Relaxed structures from a DFT study of Cl on O's site in amorphous InGaZnO4 of low density (4.75 g/cm³)

They can include metastable forms and reference structures, such as a clean host or a free molecule. Learned potentials proposed many of the starting structures, and made any amorphous part.

A periodic cell (ClGa24In24O95Zn24, charge +1), relaxed in r2SCAN:
168
Lattice="13.9141 0 0 0 13.9141 0 0 0 13.9141" pbc="T T T"
O 12.009 2.233 0.034
O 6.189 8.994 0.098
O 11.072 8.791 0.232
Zn 4.797 1.451 0.35
O 3.768 5.936 0.305
Zn 2.224 10.004 0.291
O 6.825 1.554 0.48
In 7.303 7.251 0.529
O 6.66 12.28 0.589
O 4.081 13.604 0.605
In 13.293 8.481 0.743
In 11.062 10.912 0.679
O 1.479 8.279 0.832
Cl 0.464 4.968 0.986
O 8.946 10.692 1.019
Zn 9.207 4.843 1.172
O 13.082 10.511 1.18
O 11.176 4.375 1.395
O 4.883 3.187 1.557
Zn 2.7 6.983 1.558
Ga 5.202 12.59 1.637
O 8.98 6.676 1.7
Zn 5.438 9.076 1.837
O 11.074 0.497 2.008
Zn 10.389 7.956 1.964
Zn 6.692 2.627 2.093
O 2.113 10.919 2.124
In 11.551 2.483 2.34
Zn 12.408 5.551 2.263
O 12.306 7.471 2.344
O 7.984 4.157 2.51
O 6.296 7.373 2.461
O 3.797 8.409 2.7
O 5.002 10.883 2.69
O 10.771 11.702 2.718
Ga 9.106 10.838 2.84
In 0.192 11.228 2.827
Zn 4.133 4.115 3.036
O 2.966 5.73 3.089
Zn 7.6 6.058 3.182
O 9.688 9.169 3.294
Ga 3.274 10.114 3.276
O 13.443 13.096 3.328
Ga 11.561 13.212 3.321
O 5.615 13.371 3.291
O 13.31 2.504 3.396
O 7.027 2.011 3.905
O 10.117 2.644 3.922
In 4.75 6.978 4.004
O 7.893 11.454 4.046
Ga 6.085 11.747 4.043
Ga 8.397 3.27 4.094
O 12.431 5.286 4.142
O 5.685 5.112 4.227
Zn 12.664 7.216 4.425
O 3.925 2.837 4.524
Ga 1.868 5.84 4.618
O 0.744 7.301 4.578
O 13.872 10.192 4.591
In 13.625 0.854 4.745
In 5.315 1.21 4.735
O 8.488 6.718 4.716
Ga 13.238 3.81 4.791
O 11.629 0.122 4.962
O 2.838 9.736 4.993
O 1.087 4.276 5.112
In 9.522 8.383 5.172
Ga 1.174 8.957 5.225
O 5.452 11.038 5.607
O 1.439 1.113 5.709
Zn 2.218 2.815 5.74
O 8.234 4.14 5.672
O 3.385 6.138 5.663
O 11.481 8.024 5.667
In 10.704 1.815 5.758
O 4.309 13.706 5.8
O 5.737 7.516 5.88
O 12.592 2.588 6.011
In 4.703 4.309 5.958
Zn 8.367 11.461 6.001
Zn 13.861 11.404 6.212
In 7.36 6.066 6.266
O 8.18 9.503 6.343
O 1.613 12.173 6.451
Zn 2.548 13.824 6.722
O 5.706 2.099 6.777
In 5.991 9.373 6.784
O 9.807 12.348 6.84
Ga 5.328 12.557 6.784
O 7.108 12.835 6.823
O 9.077 1.497 6.912
Zn 3.987 7.173 7.136
O 1.118 9.099 7.063
In 7.536 2.938 7.169
Zn 12.014 8.954 7.19
O 3.287 3.464 7.253
In 2.729 10.626 7.26
O 12.476 10.838 7.254
O 6.107 4.847 7.46
O 4.048 9.054 7.665
O 8.582 6.817 7.848
In 8.645 13.671 7.993
Ga 4.329 2.232 8.109
O 4.202 11.915 8.068
Zn 8.544 8.771 8.261
O 3.416 0.703 8.449
In 10.934 11.534 8.376
O 10.329 9.383 8.503
O 8.6 3.741 8.724
O 6.785 9.488 8.726
O 4.092 6.606 8.945
O 12.871 8.475 8.938
Ga 0.654 9.115 8.867
Ga 8.638 5.546 9.153
O 1.542 10.736 9.194
O 7.74 0.804 9.598
O 5.135 2.999 9.624
In 5.301 5.148 9.618
O 9.793 12.824 9.583
Zn 3.6 8.277 9.658
O 6.143 12.257 9.783
In 4.21 13.244 9.757
Ga 11.512 9.162 9.973
Ga 5.904 10.45 9.993
Zn 8.142 2.577 10.098
O 1.653 8.153 10.071
O 7.155 5.804 10.243
O 11.617 10.924 10.393
O 4.108 9.987 10.504
O 9.762 5.3 10.601
Ga 2.369 10.799 10.827
Ga 7.073 13.476 10.797
O 5.456 0.449 11.238
O 11.041 7.962 11.243
Ga 5.449 2.306 11.322
Zn 11.286 6.103 11.263
O 2.995 12.496 11.268
In 10.055 11.942 11.43
O 7.195 3.065 11.677
O 4.692 5.188 11.677
O 6.344 10.037 11.728
Ga 1.404 8.159 11.911
In 8.126 5.333 12.02
O 1.642 6.159 12.037
O 8.028 12.614 12.097
O 3.547 8.071 12.221
O 1.509 10 12.27
O 9.308 10.163 12.262
O 12.362 5.017 12.429
Ga 3.449 6.253 12.432
Ga 4.785 9.434 12.536
Ga 9.976 8.517 12.64
O 13.59 7.663 12.719
O 4.441 2.618 12.788
O 8.663 7.271 12.821
Ga 0.053 5.86 12.865
Zn 3.719 12.542 13.002
O 11.184 12.427 13.164
O 9.204 0.889 13.255
Zn 8.189 2.49 13.278
O 9.49 4.04 13.261
In 7.536 10.737 13.316
Ga 11.348 3.847 13.477
O 3.968 10.699 13.626
In 5.081 4.386 13.712
In 11.065 0.421 13.85
O 6.966 5.273 13.79
Zn 7.707 13.751 13.868

A periodic cell (ClGa24In24O95Zn24, charge +1), relaxed in HSE06:
168
Lattice="13.9141 0 0 0 13.9141 0 0 0 13.9141" pbc="T T T"
O 6.201 8.989 0.103
O 11.066 8.818 0.225
O 3.726 5.914 0.292
Zn 2.211 9.989 0.291
Zn 4.789 1.463 0.35
O 6.819 1.554 0.485
In 7.299 7.241 0.52
O 6.649 12.273 0.582
O 4.084 13.605 0.611
In 11.071 10.928 0.678
In 13.288 8.485 0.753
O 1.459 8.285 0.88
Cl 0.46 4.932 0.956
O 8.957 10.739 1.007
Zn 9.235 4.845 1.185
O 13.077 10.506 1.2
O 11.194 4.349 1.393
O 4.877 3.207 1.548
Zn 2.695 6.977 1.565
Ga 5.207 12.597 1.643
O 8.977 6.679 1.687
Zn 5.457 9.071 1.848
O 11.121 0.501 1.987
Zn 10.385 7.97 1.95
Zn 6.684 2.644 2.088
O 2.118 10.92 2.129
In 11.56 2.475 2.343
Zn 12.427 5.541 2.26
O 12.297 7.458 2.324
O 7.998 4.155 2.51
O 6.298 7.356 2.452
O 3.817 8.404 2.711
O 5.01 10.884 2.696
O 10.778 11.718 2.711
Ga 9.113 10.861 2.828
In 0.208 11.234 2.823
Zn 4.117 4.111 3.041
O 2.949 5.732 3.103
Zn 7.617 6.065 3.177
O 9.669 9.184 3.279
Ga 3.282 10.109 3.271
O 13.463 13.096 3.324
Ga 11.585 13.218 3.307
O 5.618 13.367 3.296
O 13.306 2.512 3.405
O 7.018 2.011 3.899
O 10.117 2.619 3.918
In 4.755 6.97 4.005
O 7.904 11.468 4.042
Ga 6.095 11.748 4.043
Ga 8.4 3.254 4.085
O 12.434 5.282 4.14
O 5.663 5.11 4.228
Zn 12.655 7.207 4.439
O 3.931 2.834 4.533
Ga 1.866 5.85 4.636
O 0.738 7.307 4.613
O 13.888 10.21 4.584
In 13.638 0.862 4.728
In 5.317 1.22 4.746
O 8.48 6.725 4.727
Ga 13.237 3.816 4.805
O 11.653 0.135 4.942
O 2.835 9.746 4.981
O 1.081 4.286 5.125
In 9.505 8.396 5.147
Ga 1.18 8.971 5.227
O 5.49 11.048 5.619
O 1.435 1.113 5.703
O 8.227 4.136 5.654
O 3.39 6.14 5.663
O 11.454 8.044 5.654
In 10.716 1.806 5.75
Zn 2.213 2.82 5.75
O 4.336 13.714 5.807
O 5.744 7.526 5.872
O 12.583 2.596 6.012
In 4.702 4.313 5.958
Zn 8.367 11.47 6.012
Zn 13.862 11.392 6.221
In 7.36 6.065 6.268
O 8.184 9.501 6.338
O 1.612 12.169 6.485
Zn 2.555 13.82 6.716
O 5.723 2.105 6.786
In 5.991 9.374 6.783
Ga 5.344 12.562 6.795
O 9.099 1.498 6.912
O 9.817 12.339 6.863
O 7.122 12.835 6.866
In 7.551 2.936 7.147
Zn 4.003 7.176 7.133
O 1.121 9.119 7.063
O 3.301 3.462 7.249
Zn 11.982 8.956 7.197
In 2.728 10.635 7.285
O 12.475 10.835 7.272
O 6.105 4.856 7.442
O 4.049 9.064 7.653
O 8.562 6.802 7.859
In 8.679 13.675 7.999
Ga 4.341 2.239 8.112
O 4.199 11.933 8.065
Zn 8.54 8.762 8.255
In 10.948 11.535 8.393
O 3.434 0.71 8.455
O 10.322 9.388 8.518
O 8.581 3.729 8.715
O 6.777 9.498 8.72
O 4.109 6.609 8.94
O 12.864 8.472 8.938
Ga 0.644 9.113 8.86
Ga 8.615 5.527 9.154
O 1.543 10.722 9.206
O 7.764 0.777 9.6
O 5.128 3.016 9.627
In 5.291 5.151 9.628
Zn 3.58 8.276 9.642
O 9.837 12.836 9.592
O 6.112 12.244 9.813
In 4.199 13.247 9.762
Ga 11.508 9.156 9.976
Ga 5.897 10.438 10.002
Zn 8.161 2.552 10.093
O 1.638 8.146 10.061
O 7.145 5.779 10.254
O 11.611 10.912 10.405
O 4.102 9.971 10.511
O 9.746 5.29 10.595
Ga 2.367 10.795 10.835
Ga 7.063 13.467 10.793
O 5.458 0.461 11.211
Zn 11.279 6.093 11.231
O 11.043 7.956 11.248
Ga 5.455 2.311 11.316
O 2.993 12.491 11.267
In 10.057 11.938 11.431
O 7.206 3.046 11.666
O 4.661 5.191 11.671
O 6.332 10.028 11.738
Ga 1.389 8.154 11.897
In 8.13 5.338 12.023
O 1.62 6.156 12.014
O 8.03 12.618 12.091
O 3.527 8.066 12.241
O 9.292 10.163 12.25
O 1.496 9.99 12.263
O 12.353 5.016 12.418
Ga 3.419 6.249 12.426
Ga 4.774 9.426 12.538
Ga 9.972 8.524 12.635
O 13.6 7.659 12.745
O 4.451 2.625 12.78
O 8.669 7.268 12.825
Ga 0.043 5.852 12.855
Zn 3.696 12.533 13.018
O 11.186 12.432 13.16
O 9.213 0.885 13.294
Zn 8.189 2.479 13.271
O 9.491 4.045 13.27
In 7.534 10.743 13.309
Ga 11.35 3.839 13.467
O 3.949 10.686 13.615
In 5.058 4.396 13.7
In 11.08 0.424 13.833
O 6.935 5.289 13.758
O 12.017 2.226 13.911
Zn 7.707 13.749 13.883

A periodic cell (ClGa24In24O95Zn24, charge -1), relaxed in r2SCAN:
168
Lattice="13.9141 0 0 0 13.9141 0 0 0 13.9141" pbc="T T T"
In 11.059 0.398 0.004
Zn 7.674 13.767 0.007
O 11.974 2.222 0.108
O 6.262 9.064 0.138
Zn 2.168 9.792 0.148
O 10.904 8.786 0.216
O 3.873 6.095 0.329
Zn 4.751 1.442 0.377
O 6.756 1.548 0.535
In 7.216 7.183 0.536
O 6.535 12.322 0.508
In 11.076 10.877 0.637
O 3.995 13.591 0.599
In 13.242 8.261 0.828
O 8.965 11.025 1.01
O 13.064 10.367 1.118
Cl 0.525 4.8 1.198
O 1.458 8.358 1.158
Zn 9.268 4.811 1.275
O 4.838 3.225 1.542
O 11.188 4.356 1.496
Zn 2.656 6.95 1.588
Ga 5.142 12.62 1.645
O 8.911 6.635 1.695
Zn 10.318 7.917 1.947
Zn 5.495 9.091 1.881
O 2.16 11.008 2.012
O 11.14 0.441 2.073
Zn 6.647 2.679 2.11
Zn 12.543 5.521 2.295
In 11.593 2.453 2.372
O 6.308 7.37 2.484
O 12.15 7.43 2.509
O 7.983 4.136 2.553
O 3.854 8.422 2.702
O 5.017 10.914 2.665
In 0.219 11.168 2.692
Ga 9.13 10.927 2.828
O 10.876 11.609 2.781
Zn 4.143 4.124 3.06
O 2.996 5.742 3.132
Zn 7.593 6.041 3.222
O 9.484 9.175 3.189
Ga 3.247 10.124 3.166
O 5.596 13.403 3.28
O 13.514 13.024 3.359
Ga 11.637 13.142 3.363
O 13.335 2.433 3.46
O 7.024 2.007 3.906
O 10.124 2.571 3.946
In 4.754 6.985 4.017
O 7.913 11.549 4.038
Ga 6.091 11.78 4.026
Ga 8.418 3.23 4.121
O 5.688 5.11 4.229
O 12.421 5.212 4.202
Zn 12.594 7.147 4.476
O 13.855 10.172 4.475
O 3.951 2.853 4.559
Ga 1.869 5.82 4.638
O 0.711 7.25 4.582
O 8.521 6.698 4.742
In 13.679 0.792 4.78
In 5.336 1.227 4.772
Ga 13.26 3.757 4.836
O 2.807 9.764 4.888
O 11.692 0.055 5.009
In 9.492 8.428 5.089
Ga 1.164 8.944 5.093
O 1.107 4.253 5.155
O 5.481 11.058 5.59
O 8.258 4.131 5.683
O 3.387 6.132 5.695
O 11.427 8.072 5.652
O 1.473 1.113 5.759
In 10.741 1.751 5.773
Zn 2.257 2.811 5.775
O 4.319 13.719 5.799
O 5.792 7.492 5.872
In 4.731 4.337 5.992
Zn 8.373 11.496 5.998
O 12.616 2.539 6.066
Zn 13.883 11.403 6.061
In 7.413 6.065 6.32
O 8.187 9.531 6.311
O 1.622 12.18 6.412
O 5.756 2.065 6.821
In 6.023 9.371 6.755
O 9.796 12.399 6.844
Ga 5.34 12.566 6.779
O 7.114 12.864 6.814
Zn 2.574 13.805 6.76
O 9.093 1.508 6.919
O 1.092 9.154 6.916
Zn 3.994 7.201 7.141
Zn 11.974 9.077 7.119
O 12.468 10.951 7.134
In 7.569 2.964 7.215
In 2.74 10.615 7.186
O 3.334 3.454 7.285
O 6.168 4.807 7.481
O 4.083 9.079 7.54
O 8.593 6.819 7.927
O 4.162 11.951 8.019
In 8.631 13.7 8.012
Ga 4.372 2.21 8.134
Zn 8.591 8.791 8.25
O 10.343 9.499 8.428
In 10.989 11.621 8.353
O 3.424 0.7 8.485
Ga 0.681 9.091 8.7
O 6.824 9.504 8.709
O 8.678 3.74 8.77
O 12.859 8.581 8.843
O 4.282 6.629 8.91
O 1.539 10.69 9.136
Ga 8.721 5.549 9.239
O 7.699 0.832 9.59
O 9.874 12.93 9.578
O 5.161 2.973 9.658
In 5.314 5.122 9.727
O 1.759 7.985 9.712
O 6.162 12.284 9.71
Zn 3.768 8.203 9.807
In 4.167 13.176 9.769
Ga 11.499 9.201 9.932
Ga 5.927 10.476 9.959
Zn 8.103 2.612 10.129
O 7.211 5.667 10.334
O 4.132 10.062 10.312
O 11.637 10.969 10.364
O 9.902 5.377 10.648
Ga 2.398 10.687 10.762
Ga 7.042 13.491 10.786
O 10.662 8.043 11.026
Zn 11.535 6.272 11.129
O 5.395 0.385 11.248
O 2.933 12.412 11.275
Ga 5.419 2.239 11.353
Ga 1.006 7.974 11.371
In 10.087 12 11.414
O 13.219 7.28 11.453
O 7.159 2.938 11.726
O 4.425 5.112 11.67
O 6.358 10.192 11.727
O 4.13 7.965 11.873
In 8.281 5.362 12.092
O 1.511 9.665 12.058
O 8.058 12.704 12.077
O 9.312 10.262 12.289
O 1.574 6.519 12.403
Ga 3.407 6.41 12.481
O 12.284 5.066 12.568
Ga 9.87 8.549 12.583
Ga 4.942 9.408 12.597
O 4.389 2.572 12.797
O 8.533 7.338 12.825
Zn 3.669 12.471 13.019
Ga 13.631 6.31 13.08
O 11.245 12.443 13.149
O 9.47 4.015 13.349
In 7.569 10.836 13.32
O 9.183 0.908 13.441
Zn 8.146 2.5 13.357
O 3.86 10.585 13.53
Ga 11.364 3.874 13.554
In 4.988 4.399 13.654
O 6.899 5.24 13.725

A periodic cell (ClGa24In24O95Zn24, charge -1), relaxed in HSE06:
168
Lattice="13.9141 0 0 0 13.9141 0 0 0 13.9141" pbc="T T T"
Zn 7.678 13.772 0.015
O 11.977 2.216 0.083
O 6.267 9.055 0.143
Zn 2.149 9.781 0.135
O 10.891 8.812 0.211
O 3.849 6.072 0.33
Zn 4.746 1.454 0.375
O 6.759 1.553 0.533
In 7.223 7.181 0.533
O 6.549 12.315 0.521
In 11.087 10.884 0.642
O 4.01 13.586 0.596
In 13.252 8.253 0.837
O 8.972 11.011 0.998
O 13.06 10.357 1.142
Cl 0.515 4.782 1.18
O 1.459 8.353 1.169
Zn 9.28 4.813 1.278
O 4.837 3.236 1.539
O 11.193 4.332 1.493
Zn 2.648 6.936 1.601
Ga 5.155 12.625 1.648
O 8.915 6.639 1.686
Zn 10.322 7.932 1.937
Zn 5.511 9.086 1.894
O 2.154 11.001 2.015
O 11.165 0.451 2.051
Zn 6.644 2.683 2.108
Zn 12.543 5.512 2.296
In 11.601 2.448 2.368
O 6.312 7.356 2.475
O 12.152 7.423 2.503
O 7.993 4.132 2.552
O 3.872 8.418 2.717
O 5.022 10.916 2.668
In 0.226 11.174 2.696
Ga 9.131 10.934 2.815
O 10.866 11.636 2.76
Zn 4.128 4.121 3.064
O 2.981 5.744 3.153
Zn 7.607 6.044 3.217
O 9.497 9.19 3.193
Ga 3.251 10.119 3.158
O 13.521 13.034 3.335
Ga 11.649 13.154 3.343
O 5.599 13.4 3.283
O 13.327 2.443 3.467
O 7.018 2.006 3.907
O 10.126 2.551 3.939
In 4.759 6.98 4.019
O 7.919 11.553 4.029
Ga 6.099 11.784 4.023
Ga 8.424 3.216 4.111
O 5.665 5.11 4.227
O 12.423 5.212 4.204
Zn 12.585 7.146 4.481
O 13.866 10.19 4.476
O 3.957 2.851 4.569
O 0.71 7.261 4.615
Ga 1.866 5.832 4.663
O 8.509 6.709 4.749
In 13.689 0.799 4.753
In 5.34 1.24 4.787
Ga 13.258 3.765 4.85
O 2.798 9.779 4.872
O 11.712 0.071 4.984
In 9.481 8.432 5.08
Ga 1.168 8.96 5.096
O 1.101 4.264 5.171
O 5.52 11.071 5.598
O 1.467 1.109 5.742
O 8.261 4.13 5.663
O 3.391 6.138 5.705
O 11.405 8.079 5.65
In 10.752 1.75 5.765
Zn 2.249 2.813 5.783
O 4.342 13.726 5.804
O 5.799 7.5 5.862
In 4.721 4.349 5.989
Zn 8.37 11.506 6.005
O 12.606 2.549 6.069
Zn 13.888 11.383 6.093
In 7.411 6.065 6.316
O 8.191 9.529 6.307
O 1.622 12.173 6.446
In 6.027 9.373 6.747
O 5.773 2.061 6.835
Ga 5.354 12.571 6.788
Zn 2.579 13.803 6.75
O 9.115 1.514 6.919
O 1.091 9.178 6.917
O 9.803 12.392 6.863
O 7.125 12.862 6.855
Zn 4.007 7.213 7.148
Zn 11.946 9.074 7.131
In 7.58 2.969 7.189
In 2.742 10.625 7.217
O 12.455 10.947 7.15
O 3.345 3.452 7.278
O 6.169 4.807 7.447
O 4.088 9.097 7.503
O 8.572 6.807 7.931
O 4.16 11.974 8.018
In 8.663 13.707 8.012
Ga 4.382 2.219 8.136
Zn 8.582 8.785 8.249
O 10.333 9.5 8.447
In 10.992 11.617 8.368
O 3.436 0.711 8.489
Ga 0.676 9.083 8.695
O 6.814 9.515 8.701
O 8.657 3.733 8.759
O 12.855 8.582 8.847
O 4.304 6.632 8.915
O 1.534 10.676 9.145
Ga 8.701 5.533 9.234
O 7.72 0.804 9.589
O 9.9 12.933 9.586
O 5.149 2.994 9.662
O 1.748 7.975 9.707
O 6.128 12.272 9.739
In 5.304 5.126 9.75
Zn 3.753 8.175 9.842
In 4.157 13.186 9.77
Ga 11.497 9.198 9.938
Ga 5.912 10.464 9.964
Zn 8.124 2.582 10.119
O 7.203 5.65 10.341
O 4.12 10.042 10.301
O 11.63 10.962 10.373
O 9.885 5.378 10.638
Ga 2.397 10.68 10.763
Ga 7.031 13.483 10.779
O 10.679 8.044 11.046
Zn 11.533 6.257 11.11
O 5.395 0.4 11.223
Ga 5.426 2.246 11.346
O 2.933 12.405 11.268
O 13.223 7.255 11.431
Ga 0.996 7.962 11.362
In 10.088 11.997 11.415
O 7.17 2.92 11.709
O 4.41 5.117 11.676
O 6.342 10.188 11.735
O 4.121 7.96 11.898
O 1.497 9.655 12.045
In 8.285 5.378 12.091
O 8.053 12.708 12.073
O 9.286 10.263 12.26
O 1.564 6.518 12.4
Ga 3.389 6.404 12.492
O 12.276 5.061 12.567
Ga 9.865 8.562 12.581
Ga 4.946 9.395 12.617
O 4.405 2.585 12.792
O 8.539 7.341 12.83
Zn 3.647 12.457 13.027
Ga 13.615 6.313 13.067
O 11.236 12.443 13.153
Zn 8.154 2.49 13.337
O 9.467 4.024 13.347
In 7.569 10.845 13.309
O 9.195 0.904 13.453
Ga 11.362 3.866 13.547
O 3.846 10.571 13.521
In 4.983 4.405 13.653
O 6.883 5.26 13.699
In 11.069 0.401 13.903
